Relaxed structures from a DFT study of these cases:
- tetrakis(tert-butoxo)hafnium adsorbed on a full inhibitor layer of butanethiol (bound by BuSH → C4H9S* + ½ H2; 5.7 per nm²) on bare Ru(0001)
- the reaction Hf(OtBu)4 → C16H35HfO4* + H* (by C-H scission; Hf(OtBu)4 = tetrakis(tert-butoxo)hafnium) at a full inhibitor layer of butanethiol (bound by BuSH → C4H9S* + ½ H2; 5.7 per nm²) on bare Ru(0001)
- the reaction [C4H9S]* + Hf(OtBu)4 → OtBu* + [C4H9S]Hf(OtBu)3 (Hf(OtBu)4 = tetrakis(tert-butoxo)hafnium) at a full inhibitor layer of butanethiol (bound by BuSH → C4H9S* + ½ H2; 5.7 per nm²) on bare Ru(0001)
- the reaction Hf(OtBu)4 → Hf(OtBu)3* + OtBu* (Hf(OtBu)4 = tetrakis(tert-butoxo)hafnium) at a full inhibitor layer of butanethiol (bound by BuSH → C4H9S* + ½ H2; 5.7 per nm²) on bare Ru(0001)
- tetrakis(tert-butoxo)hafnium adsorbed on a full inhibitor layer of butanethiol (bound by BuSH → C4H9S* + ½ H2; 5.7 per nm²), less one molecule per cell, on bare Ru(0001)
- the reaction Hf(OtBu)4 → C16H35HfO4* + H* (by C-H scission; Hf(OtBu)4 = tetrakis(tert-butoxo)hafnium) at a full inhibitor layer of butanethiol (bound by BuSH → C4H9S* + ½ H2; 5.7 per nm²), less one molecule per cell, on bare Ru(0001)
- the reaction [C4H9S]* + Hf(OtBu)4 → OtBu* + [C4H9S]Hf(OtBu)3 (Hf(OtBu)4 = tetrakis(tert-butoxo)hafnium) at a full inhibitor layer of butanethiol (bound by BuSH → C4H9S* + ½ H2; 5.7 per nm²), less one molecule per cell, on bare Ru(0001)
- the reaction Hf(OtBu)4 → Hf(OtBu)3* + OtBu* (Hf(OtBu)4 = tetrakis(tert-butoxo)hafnium) at a full inhibitor layer of butanethiol (bound by BuSH → C4H9S* + ½ H2; 5.7 per nm²), less one molecule per cell, on bare Ru(0001)

They can include metastable forms and reference structures, such as a clean host or a free molecule. Learned potentials proposed many of the starting structures, and made any amorphous part.

A slab (C48H108HfO4Ru100S8), relaxed in r2SCAN+rVV10 with the first 50 atoms held:
269
Lattice="13.485 0 0 -6.7425 11.6784 0 0 0 35" pbc="T T F"
Ru 0 1.557 6
Ru 2.697 1.557 6
Ru 5.394 1.557 6
Ru 8.091 1.557 6
Ru 10.788 1.557 6
Ru -1.349 3.893 6
Ru 1.348 3.893 6
Ru 4.045 3.893 6
Ru 6.742 3.893 6
Ru 9.439 3.893 6
Ru -2.697 6.229 6
Ru 0 6.229 6
Ru 2.697 6.229 6
Ru 5.394 6.229 6
Ru 8.091 6.229 6
Ru -4.046 8.564 6
Ru -1.349 8.564 6
Ru 1.348 8.564 6
Ru 4.045 8.564 6
Ru 6.742 8.564 6
Ru -5.394 10.9 6
Ru -2.697 10.9 6
Ru 0 10.9 6
Ru 2.697 10.9 6
Ru 5.394 10.9 6
Ru 1.348 0.779 8.126
Ru 4.045 0.779 8.126
Ru 6.742 0.779 8.126
Ru 9.439 0.779 8.126
Ru 12.136 0.779 8.126
Ru 0 3.114 8.126
Ru 2.697 3.114 8.126
Ru 5.394 3.114 8.126
Ru 8.091 3.114 8.126
Ru 10.788 3.114 8.126
Ru -1.349 5.45 8.126
Ru 1.348 5.45 8.126
Ru 4.045 5.45 8.126
Ru 6.742 5.45 8.126
Ru 9.439 5.45 8.126
Ru -2.697 7.786 8.126
Ru 0 7.786 8.126
Ru 2.697 7.786 8.126
Ru 5.394 7.786 8.126
Ru 8.091 7.786 8.126
Ru -4.046 10.121 8.126
Ru -1.349 10.121 8.126
Ru 1.348 10.121 8.126
Ru 4.045 10.121 8.126
Ru 6.742 10.121 8.126
Ru 5.387 1.56 10.238
Ru 8.092 1.552 10.242
Ru 10.789 1.561 10.233
Ru 6.736 3.898 10.247
Ru -2.702 6.239 10.236
Ru -0.008 6.225 10.235
Ru 5.401 6.238 10.246
Ru 8.094 6.23 10.25
Ru -4.046 8.569 10.234
Ru 4.054 8.564 10.233
Ru -2.702 10.905 10.233
Ru 0.005 10.907 10.248
Ru 2.704 10.903 10.235
Ru 0.007 1.547 10.26
Ru 2.682 1.563 10.26
Ru -1.357 3.891 10.25
Ru 1.358 3.883 10.254
Ru 4.042 3.887 10.253
Ru 9.448 3.896 10.254
Ru 2.696 6.232 10.259
Ru -1.353 8.557 10.255
Ru 1.356 8.556 10.254
Ru 6.744 8.565 10.259
Ru -5.388 10.908 10.252
Ru 5.396 10.902 10.261
Ru 1.352 0.775 12.303
Ru 4.029 0.763 12.313
Ru 6.78 0.779 12.315
Ru 9.454 0.767 12.3
Ru 0.009 3.12 12.325
Ru 5.402 3.098 12.318
Ru 10.786 3.097 12.329
Ru 8.085 3.156 12.305
Ru -1.34 5.443 12.304
Ru 4.047 5.422 12.308
Ru 9.424 5.423 12.324
Ru 1.33 5.477 12.297
Ru 6.746 5.467 12.278
Ru -2.69 7.76 12.324
Ru 0.003 7.801 12.326
Ru 2.705 7.77 12.329
Ru 5.427 7.769 12.339
Ru 8.071 7.789 12.329
Ru -4.039 10.136 12.309
Ru -1.342 10.117 12.301
Ru 1.348 10.136 12.317
Ru 4.049 10.121 12.314
Ru 6.761 10.161 12.287
Ru 12.179 0.749 12.35
Ru 2.691 3.142 12.367
S 5.362 1.497 14.041
S 4.059 8.575 14.021
S 0.005 9.34 14.049
S 10.716 1.535 14.09
S -0.16 4.605 14.107
S -4.089 8.604 14.052
S 3.599 4.326 14.301
S 8.575 4.382 14.269
H 6.919 6.162 14.707
H -4.428 11.362 14.903
H -5.98 10.587 14.996
H 6.339 4.552 15.193
C 7.202 5.222 15.202
H 1.979 5.963 15.167
H 8.666 1.46 15.31
H -2.042 3.894 15.343
C 9.687 1.214 15.615
H 3.584 1.762 15.582
C -1.157 4.454 15.643
C 2.793 5.374 15.593
H -2.208 6.318 15.554
C -5.045 10.728 15.554
H 5.021 10.758 15.584
C 4.585 1.346 15.713
C -4.359 9.391 15.719
H 9.754 0.134 15.761
C 3.977 8.911 15.833
H 4.497 0.269 15.887
H 1.246 1.716 15.917
H 3.595 6.053 15.898
C 0.015 9.084 15.872
H 0.75 8.294 16.05
H 2.965 9.297 15.991
H -0.284 0.889 16.085
H -0.978 8.692 16.108
C -1.513 5.804 16.23
H 6.02 9.45 16.184
H -3.362 9.489 16.162
H -0.295 11.167 16.231
H -0.567 3.849 16.338
H -0.615 6.427 16.281
H 4.068 7.95 16.341
H -4.944 8.681 16.312
C 5.03 9.909 16.276
H 1.598 3.795 16.394
H 8.619 6.097 16.547
H 1.355 10.655 16.459
C 0.668 1.076 16.59
H 5.351 3.131 16.599
H 10.077 3.067 16.591
C 7.707 5.489 16.607
C 0.317 10.359 16.637
H 6.393 1.734 16.81
C 10.12 2.002 16.832
C 5.346 2.056 16.81
C 2.346 4.508 16.752
C -5.334 11.452 16.857
H 11.161 1.774 17.089
H 3.195 3.909 17.102
H 8.003 4.536 17.066
H 6.431 7.158 17.069
H -4.396 11.651 17.389
H 0.471 1.631 17.511
H 10.441 5.08 17.548
H 5.768 5.605 17.543
C 6.698 6.189 17.507
H -5.924 10.807 17.518
C -2.116 5.654 17.623
H 0.932 5.903 17.58
H -3.083 7.596 17.712
C 4.799 10.383 17.713
H 8.183 1.979 17.754
H 3.753 10.694 17.814
C 1.781 5.303 17.925
H 5.396 11.283 17.894
C 9.216 1.745 18.034
H 3.642 1.988 18.122
C 0.064 10.217 18.139
C 4.72 1.798 18.18
H -1.44 5.059 18.249
H 9.226 0.68 18.292
H 2.534 6.014 18.284
C -2.393 6.986 18.301
H -0.993 9.973 18.3
H 4.827 0.736 18.431
H -1.472 7.561 18.431
H 0.794 8.176 18.382
H 4.57 8.409 18.613
H 0.231 11.19 18.615
H 0.572 3.69 18.725
H 6.193 9.08 18.743
H 2.001 9.416 18.713
C 0.94 9.168 18.815
C 5.13 9.335 18.766
C 7.261 6.379 18.909
H 8.176 6.978 18.878
H 9.534 3.646 19.025
H 5.191 3.722 19.063
C 1.335 4.396 19.065
H -4.734 9.481 19.128
C 9.617 2.579 19.243
C 5.333 2.658 19.277
H 7.524 5.411 19.348
H -2.837 6.844 19.288
H -3.268 10.453 19.342
H 6.41 2.485 19.363
H 2.175 3.81 19.45
H 10.654 2.382 19.527
H 6.568 6.874 19.588
H -6.219 11.516 19.674
H 1.98 0.833 19.845
H 4.896 9.694 19.771
H 0.914 4.966 19.896
H 0.715 9.096 19.882
C -4.01 9.841 19.861
H 4.438 6.166 19.956
H 8.989 2.365 20.11
H 4.883 2.455 20.251
H -3.506 8.978 20.299
C 1.294 0.167 20.375
H 3.34 11.423 20.362
H 3.305 7.317 20.682
C 3.836 6.375 20.842
H 3.1 5.577 20.956
C -4.711 10.641 20.954
H 0.81 0.731 21.177
H 2.495 10.202 21.326
C 2.839 11.238 21.314
H 8.712 0.216 21.381
H 6.142 4.99 21.401
H 11.687 1.332 21.481
H 3.811 0.045 21.563
O 7.828 9.79 21.573
O 5.652 7.531 21.87
C -3.703 11.09 22.008
C 4.727 6.475 22.075
C 5.517 5.185 22.274
C 11.137 1.202 22.415
H 4.847 4.335 22.419
O 4.862 10.549 22.359
H 10.357 1.964 22.466
Hf 6.256 9.247 22.543
H -3.222 10.22 22.46
C 3.802 11.477 22.474
H -4.206 11.656 22.795
H 6.164 5.273 23.15
H 11.827 1.352 23.247
H 3.345 7.723 23.17
C 3.889 6.785 23.313
H 3.161 5.994 23.509
H 2.69 10.23 23.844
C 3.102 11.24 23.809
H 9.029 0.273 23.955
H 4.534 6.887 24.188
O 6.656 9.074 24.408
H 3.815 11.353 24.628
H -4.428 8.26 25.128
H -4.48 10.029 25.142
C -4.807 9.13 25.667
C 7.154 9.084 25.729
H 7.042 6.933 25.883
H 6.919 11.223 25.911
H 5.587 7.778 26.438
C 6.678 7.81 26.421
H 5.511 10.288 26.441
C 6.602 10.319 26.434
H -4.375 9.134 26.67
H 7.041 7.763 27.45
H 6.954 10.373 27.466

A slab (C48H108HfO4Ru100S8), relaxed in r2SCAN+rVV10 with the first 50 atoms held:
269
Lattice="13.485 0 0 -6.7425 11.6784 0 0 0 35" pbc="T T F"
Ru 0 1.557 6
Ru 2.697 1.557 6
Ru 5.394 1.557 6
Ru 8.091 1.557 6
Ru 10.788 1.557 6
Ru -1.349 3.893 6
Ru 1.348 3.893 6
Ru 4.045 3.893 6
Ru 6.742 3.893 6
Ru 9.439 3.893 6
Ru -2.697 6.229 6
Ru 0 6.229 6
Ru 2.697 6.229 6
Ru 5.394 6.229 6
Ru 8.091 6.229 6
Ru -4.046 8.564 6
Ru -1.349 8.564 6
Ru 1.348 8.564 6
Ru 4.045 8.564 6
Ru 6.742 8.564 6
Ru -5.394 10.9 6
Ru -2.697 10.9 6
Ru 0 10.9 6
Ru 2.697 10.9 6
Ru 5.394 10.9 6
Ru 1.348 0.779 8.126
Ru 4.045 0.779 8.126
Ru 6.742 0.779 8.126
Ru 9.439 0.779 8.126
Ru 12.136 0.779 8.126
Ru 0 3.114 8.126
Ru 2.697 3.114 8.126
Ru 5.394 3.114 8.126
Ru 8.091 3.114 8.126
Ru 10.788 3.114 8.126
Ru -1.349 5.45 8.126
Ru 1.348 5.45 8.126
Ru 4.045 5.45 8.126
Ru 6.742 5.45 8.126
Ru 9.439 5.45 8.126
Ru -2.697 7.786 8.126
Ru 0 7.786 8.126
Ru 2.697 7.786 8.126
Ru 5.394 7.786 8.126
Ru 8.091 7.786 8.126
Ru -4.046 10.121 8.126
Ru -1.349 10.121 8.126
Ru 1.348 10.121 8.126
Ru 4.045 10.121 8.126
Ru 6.742 10.121 8.126
Ru 8.088 1.549 10.232
Ru 5.39 1.56 10.246
Ru 10.788 1.551 10.236
Ru -1.362 3.885 10.243
Ru 6.731 3.895 10.242
Ru 9.44 3.889 10.244
Ru -2.705 6.241 10.208
Ru -0.001 6.222 10.217
Ru 5.397 6.232 10.237
Ru 8.091 6.224 10.238
Ru -4.048 8.573 10.226
Ru -1.353 8.558 10.237
Ru 1.354 8.558 10.244
Ru 4.049 8.562 10.226
Ru 0.007 10.897 10.225
Ru 2.696 10.904 10.23
Ru 5.4 10.9 10.248
Ru 0.034 1.557 10.286
Ru 2.686 1.555 10.303
Ru 1.355 3.884 10.269
Ru 4.032 3.892 10.259
Ru 2.696 6.23 10.254
Ru 6.739 8.57 10.257
Ru -5.388 10.932 10.285
Ru -2.706 10.912 10.267
Ru -1.339 5.451 12.25
Ru 9.419 0.748 12.31
Ru 6.755 0.785 12.284
Ru 12.142 0.758 12.306
Ru -0.019 3.146 12.327
Ru 5.428 3.105 12.323
Ru 10.791 3.101 12.309
Ru 8.084 3.154 12.298
Ru 4.048 5.422 12.317
Ru 9.432 5.425 12.293
Ru 1.295 5.491 12.325
Ru 6.738 5.47 12.272
Ru -2.694 7.758 12.293
Ru 0.001 7.804 12.299
Ru 2.695 7.77 12.316
Ru 5.431 7.756 12.328
Ru 8.054 7.753 12.305
Ru -4.04 10.123 12.329
Ru -1.348 10.123 12.292
Ru 1.325 10.123 12.305
Ru 4.044 10.118 12.301
Ru 6.735 10.137 12.29
Ru 4.061 0.75 12.362
Ru 2.697 3.182 12.408
Ru 1.28 0.723 12.584
H 2.633 1.585 13.363
S 10.775 1.43 14.025
S -4.059 8.494 13.96
S 4.095 8.566 13.986
S 5.644 1.585 14.108
S 0.103 9.26 14.083
S 8.79 4.325 14.242
S -0.181 4.869 14.153
S 3.664 4.302 14.313
C 0.906 0.16 14.793
H 6.582 11.59 14.79
H -5.279 10.901 14.879
H 7.669 6.286 15.121
H -1.317 6.714 15.159
H 7.603 2.152 15.33
H 0.978 2.917 15.28
H 6.65 4.846 15.31
H -2.264 5.232 15.283
H 2.638 6.253 15.315
C 7.67 5.232 15.408
H 1.8 8.288 15.438
H 6.349 9.595 15.447
H 3.062 1.917 15.532
C -1.276 5.665 15.464
H -2.731 10.265 15.542
C 6.688 1.641 15.64
C 2.785 5.224 15.65
C 0.847 8.752 15.695
H 10.115 0.034 15.835
H 6.924 0.593 15.819
C 10.824 0.861 15.781
H 1.805 4.766 15.779
C -3.967 8.535 15.776
C 4.41 8.74 15.781
H 11.833 0.476 15.949
H -0.531 2.283 15.891
H 6.363 7.884 15.859
H 1.565 10.718 16.027
H 3.248 0.273 16.124
C 1.203 0.974 16.083
C 0.54 2.329 16.081
H -3.885 7.5 16.117
H 0.188 7.991 16.116
C 5.886 8.842 16.092
H -4.923 8.948 16.105
H -1.873 8.872 16.133
H 3.874 9.642 16.085
C -2.817 9.412 16.226
C 2.692 1.195 16.26
H 3.949 7.875 16.261
H 10.842 2.936 16.358
C 0.98 9.972 16.576
C 10.481 1.978 16.748
H 5.977 3.355 16.738
H 4.623 5.485 16.737
H -0.015 10.402 16.709
H 9.395 2.075 16.813
C 8.258 5.001 16.791
H 9.318 5.279 16.77
H 5.003 1.924 16.947
C 6.035 2.27 16.856
C 3.605 5.119 16.925
C -0.844 5.504 16.912
H 0.716 2.835 17.038
H 8.249 3.93 17.004
H 0.221 5.738 17.02
H 3.707 4.062 17.197
H -0.971 4.467 17.238
O 0.731 0.249 17.275
H 2.883 1.583 17.267
H -1.782 11.591 17.336
H -1.426 7.478 17.526
H -2.724 6.317 17.586
C 6.087 9.21 17.558
C -3.079 9.9 17.639
H -4.07 10.357 17.638
H 7.605 6.824 17.717
H 5.685 10.22 17.694
C -1.659 6.446 17.804
H 2.98 6.957 17.849
H 7.166 9.253 17.763
H 2.672 9.478 17.803
H 6.486 5.484 17.878
C 7.549 5.746 17.906
C 1.617 9.738 17.94
H 12.17 1.824 18.036
C 11.081 1.727 18.125
C 6.796 1.918 18.135
H 7.802 2.343 18.092
C 2.986 5.889 18.085
H 5.402 7.248 18.095
C -2.076 10.924 18.145
H 6.933 0.833 18.184
H 1.935 5.602 18.183
H 0.922 7.711 18.272
H -3.148 9.045 18.32
H 10.882 0.695 18.434
C 5.405 8.25 18.514
H -1.17 10.468 18.542
H 1.614 10.692 18.475
H 4.367 8.531 18.702
H 10.574 3.721 18.775
C 0.95 8.668 18.792
H -2.516 11.53 18.937
H -0.078 8.929 19.048
Hf 0.477 0.006 19.235
C 10.568 2.703 19.171
H 5.864 3.465 19.341
H 1.052 4.092 19.327
C 8.108 5.432 19.286
H 4.76 5.842 19.349
C -1.436 6.271 19.297
C 6.09 2.397 19.394
C 3.689 5.648 19.413
H 9.152 5.743 19.373
H 5.147 1.867 19.527
H 9.539 2.477 19.462
H 8.066 4.361 19.49
H 5.907 8.213 19.478
H 3.032 2.491 19.632
H -1.771 5.29 19.634
H -0.382 6.367 19.56
H 3.567 4.613 19.723
H 1.492 8.515 19.728
H -1.991 7.023 19.864
H -4.576 8.139 19.864
H 3.181 10.142 19.883
O -4.779 10.722 20.03
O 0.585 1.692 20.137
H 11.185 2.688 20.071
H 7.544 5.944 20.069
O 5.644 10.929 20.121
H 9.846 0.204 20.205
H 3.285 6.288 20.202
H 6.697 2.226 20.286
H -2.393 9.386 20.251
C 0.874 4.013 20.4
H -0.193 4.133 20.577
C 3.304 10.905 20.646
C 2.787 2.384 20.691
C 1.303 2.646 20.903
H 1.406 4.819 20.909
C -4.884 8.488 20.851
H 7.51 8.5 20.885
H 3.028 1.361 20.99
C -4.335 9.888 21.098
C -2.809 9.853 21.141
H 4.675 8.664 21.229
C 4.72 10.832 21.202
H -2.404 10.864 21.223
H 3.41 3.073 21.266
H 2.569 10.729 21.435
H 8.965 7.778 21.598
H 11.631 1.253 21.664
C 4.898 9.488 21.908
H -2.482 9.281 22.013
C 11.689 0.297 22.184
H 5.915 9.368 22.278
C 0.942 2.511 22.379
C -4.843 10.446 22.423
H -5.917 10.621 22.373
H -0.123 2.685 22.529
H -4.347 11.392 22.65
H 12.671 0.227 22.652
H 1.188 1.517 22.749
H 4.217 9.422 22.76
H 10.931 0.279 22.971
H 1.497 3.246 22.966
H -4.641 9.751 23.241

A slab (C48H108HfO4Ru100S8), relaxed in r2SCAN+rVV10 with the first 50 atoms held:
269
Lattice="13.485 0 0 -6.7425 11.6784 0 0 0 35" pbc="T T F"
Ru 0 1.557 6
Ru 2.697 1.557 6
Ru 5.394 1.557 6
Ru 8.091 1.557 6
Ru 10.788 1.557 6
Ru -1.349 3.893 6
Ru 1.348 3.893 6
Ru 4.045 3.893 6
Ru 6.742 3.893 6
Ru 9.439 3.893 6
Ru -2.697 6.229 6
Ru 0 6.229 6
Ru 2.697 6.229 6
Ru 5.394 6.229 6
Ru 8.091 6.229 6
Ru -4.046 8.564 6
Ru -1.349 8.564 6
Ru 1.348 8.564 6
Ru 4.045 8.564 6
Ru 6.742 8.564 6
Ru -5.394 10.9 6
Ru -2.697 10.9 6
Ru 0 10.9 6
Ru 2.697 10.9 6
Ru 5.394 10.9 6
Ru 1.348 0.779 8.126
Ru 4.045 0.779 8.126
Ru 6.742 0.779 8.126
Ru 9.439 0.779 8.126
Ru 12.136 0.779 8.126
Ru 0 3.114 8.126
Ru 2.697 3.114 8.126
Ru 5.394 3.114 8.126
Ru 8.091 3.114 8.126
Ru 10.788 3.114 8.126
Ru -1.349 5.45 8.126
Ru 1.348 5.45 8.126
Ru 4.045 5.45 8.126
Ru 6.742 5.45 8.126
Ru 9.439 5.45 8.126
Ru -2.697 7.786 8.126
Ru 0 7.786 8.126
Ru 2.697 7.786 8.126
Ru 5.394 7.786 8.126
Ru 8.091 7.786 8.126
Ru -4.046 10.121 8.126
Ru -1.349 10.121 8.126
Ru 1.348 10.121 8.126
Ru 4.045 10.121 8.126
Ru 6.742 10.121 8.126
Ru 8.093 1.547 10.244
Ru 5.389 1.559 10.246
Ru 10.792 1.552 10.232
Ru -1.357 3.888 10.238
Ru 4.037 3.893 10.239
Ru 6.723 3.898 10.245
Ru 9.45 3.89 10.243
Ru -2.7 6.233 10.219
Ru -0.002 6.217 10.221
Ru 2.69 6.228 10.243
Ru 5.401 6.238 10.227
Ru 8.087 6.228 10.24
Ru -4.045 8.573 10.234
Ru -1.353 8.556 10.236
Ru 1.356 8.557 10.238
Ru 4.053 8.563 10.227
Ru 0.008 10.898 10.231
Ru 2.702 10.898 10.221
Ru 0.024 1.556 10.302
Ru 2.68 1.555 10.3
Ru 1.358 3.881 10.274
Ru 6.741 8.57 10.265
Ru -5.388 10.932 10.278
Ru -2.708 10.912 10.262
Ru 5.403 10.903 10.257
Ru 9.428 0.746 12.292
Ru 12.139 0.748 12.33
Ru 4.041 0.761 12.343
Ru 6.775 0.772 12.307
Ru -0.029 3.143 12.347
Ru 5.395 3.063 12.316
Ru 8.067 3.121 12.284
Ru 10.784 3.107 12.309
Ru -1.341 5.434 12.264
Ru 4.05 5.437 12.283
Ru 6.785 5.443 12.303
Ru 9.437 5.443 12.296
Ru 1.298 5.496 12.323
Ru -2.688 7.759 12.299
Ru 0.006 7.796 12.289
Ru 2.694 7.764 12.31
Ru 5.43 7.757 12.325
Ru 8.074 7.78 12.312
Ru -4.034 10.126 12.324
Ru -1.347 10.12 12.292
Ru 1.326 10.121 12.297
Ru 4.046 10.103 12.305
Ru 6.737 10.144 12.301
Ru 2.716 3.169 12.4
Ru 1.33 0.707 12.596
H 1.38 2.326 13.383
S 10.696 1.543 13.998
S -4.025 8.527 13.996
S 4.068 8.543 13.991
S 0.059 9.266 14.041
S 5.551 1.506 14.104
S 8.166 4.747 14.125
S -0.143 4.877 14.161
S 3.678 4.36 14.261
C 1.141 0.012 14.804
H 6.922 11.154 14.799
H -4.81 10.946 14.856
H -1.233 6.791 15.124
H 2.391 6.146 15.289
H 7.518 6.713 15.298
H 2.587 2.323 15.401
H -0.064 2.442 15.397
H 6.783 3.046 15.407
H -2.118 5.299 15.465
H 6.346 5.406 15.536
C -1.13 5.765 15.488
H 1.732 8.496 15.519
H 8.974 1.356 15.608
C 2.741 5.17 15.633
C 7.409 5.659 15.557
H 6.253 9.427 15.575
C 10.054 1.476 15.715
C 5.938 2.406 15.667
C 0.78 8.99 15.706
H 1.413 11.016 15.732
H 5.059 3.039 15.8
H 1.873 4.536 15.821
C -3.995 8.601 15.827
C 4.2 8.862 15.793
H 3.741 9.843 15.938
H -3.153 10.565 15.949
H -1.965 9.282 16.035
C 1.202 0.841 16.118
H 9.859 3.564 16.057
H -5.001 8.909 16.126
H 10.469 0.57 16.169
H 3.36 0.946 16.162
C 2.501 1.616 16.225
C 0.011 1.758 16.243
H -3.811 7.578 16.168
H 6.003 7.808 16.213
H 0.117 8.296 16.222
H 12.594 1.146 16.279
H 11.47 2.958 16.345
H 3.595 8.106 16.3
C 5.635 8.836 16.258
C -2.966 9.573 16.367
C 0.878 10.33 16.397
C 10.414 2.724 16.481
H -0.139 10.72 16.469
H 4.48 5.905 16.667
H 0.55 6.051 16.782
H 5.578 0.682 16.886
H 7.246 1.225 16.898
C 6.209 1.569 16.896
C 3.627 5.245 16.865
C 8.055 5.285 16.875
H 9.108 5.585 16.871
C -0.481 5.697 16.854
H 8.049 4.194 16.975
H 4.046 4.253 17.06
H 2.54 2.155 17.18
H 0.075 2.34 17.172
H -0.429 4.657 17.197
O -5.613 11.652 17.31
H -1.098 7.609 17.575
C 5.761 9.382 17.673
H 2.605 10.217 17.689
H 5.452 10.433 17.666
H -2.29 6.371 17.827
C 1.52 10.328 17.781
H 6.251 5.721 17.918
C -1.213 6.564 17.873
H 6.826 9.337 17.936
C -3.076 9.593 17.886
C 10.115 2.552 17.961
H 6.301 3.396 18.027
H 2.616 6.763 18.016
H 9.034 2.441 18.103
C 2.886 5.706 18.115
C 7.322 5.882 18.073
H 7.468 6.968 18.101
H 3.771 0.054 18.21
C 5.92 2.379 18.159
H 4.834 2.485 18.247
H 1.941 5.159 18.185
H -4.13 9.516 18.158
H 1.364 11.315 18.226
H 10.577 1.62 18.303
H 10.382 4.661 18.32
H 1.199 8.259 18.328
H -2.612 8.693 18.288
H -1.417 10.908 18.349
H 3.895 8.674 18.549
C -2.483 10.818 18.557
H 5.25 7.559 18.674
C 4.973 8.609 18.711
C 0.982 9.255 18.714
H -1.744 3.658 18.819
C 10.652 3.711 18.776
H -0.102 9.326 18.829
Hf -6.042 11.448 19.239
H 7.784 4.172 19.324
C -0.716 6.388 19.303
H 7.581 1.682 19.369
C 6.496 1.784 19.437
C 7.73 5.258 19.404
C 3.676 5.48 19.396
H 4.664 5.936 19.358
H 0.364 6.534 19.366
H 6.085 0.795 19.642
H 1.537 3.568 19.631
H 3.824 4.415 19.567
H -2.604 10.774 19.643
H 9.672 0.493 19.717
H -0.932 5.388 19.68
H 8.706 5.607 19.737
H -4.083 7.598 19.742
H 5.185 8.977 19.715
H 1.424 9.326 19.71
O 12.338 0.074 19.802
H 10.269 3.725 19.797
H 3.795 2.344 19.931
H -1.187 7.107 19.976
H 3.324 10.471 19.99
O -5.467 9.787 20.085
H 7.011 5.493 20.191
O 1.599 1.06 20.318
H 6.281 2.418 20.3
H 3.157 5.891 20.265
H -2.942 8.757 20.434
C 3.304 11.458 20.448
H 11.266 2.285 20.652
C 1.324 3.385 20.686
C -3.808 8.132 20.651
H 0.246 3.263 20.799
H 6.939 7.557 20.776
C 11.447 0.159 20.913
C 3.547 2.219 20.983
C 2.039 2.118 21.146
C -4.975 8.981 21.148
H 4.018 1.297 21.331
H 1.639 4.257 21.262
H 2.611 11.436 21.293
H -3.52 7.403 21.412
C 11.456 1.581 21.455
H 3.959 3.057 21.549
C 7.385 8.067 21.628
H 5.051 9.844 21.671
H 12.423 1.817 21.895
H -3.72 10.558 21.921
C 5.144 10.875 22.009
H 6.611 8.639 22.135
H 10.688 1.708 22.223
H 7.767 7.316 22.323
C -4.489 9.873 22.285
H 6.183 11.063 22.284
C 1.717 1.817 22.608
H -5.309 10.463 22.692
H 0.652 1.639 22.753
H 2.262 0.935 22.944
H 4.523 11 22.899
H -4.064 9.27 23.091
H 2.01 2.66 23.236
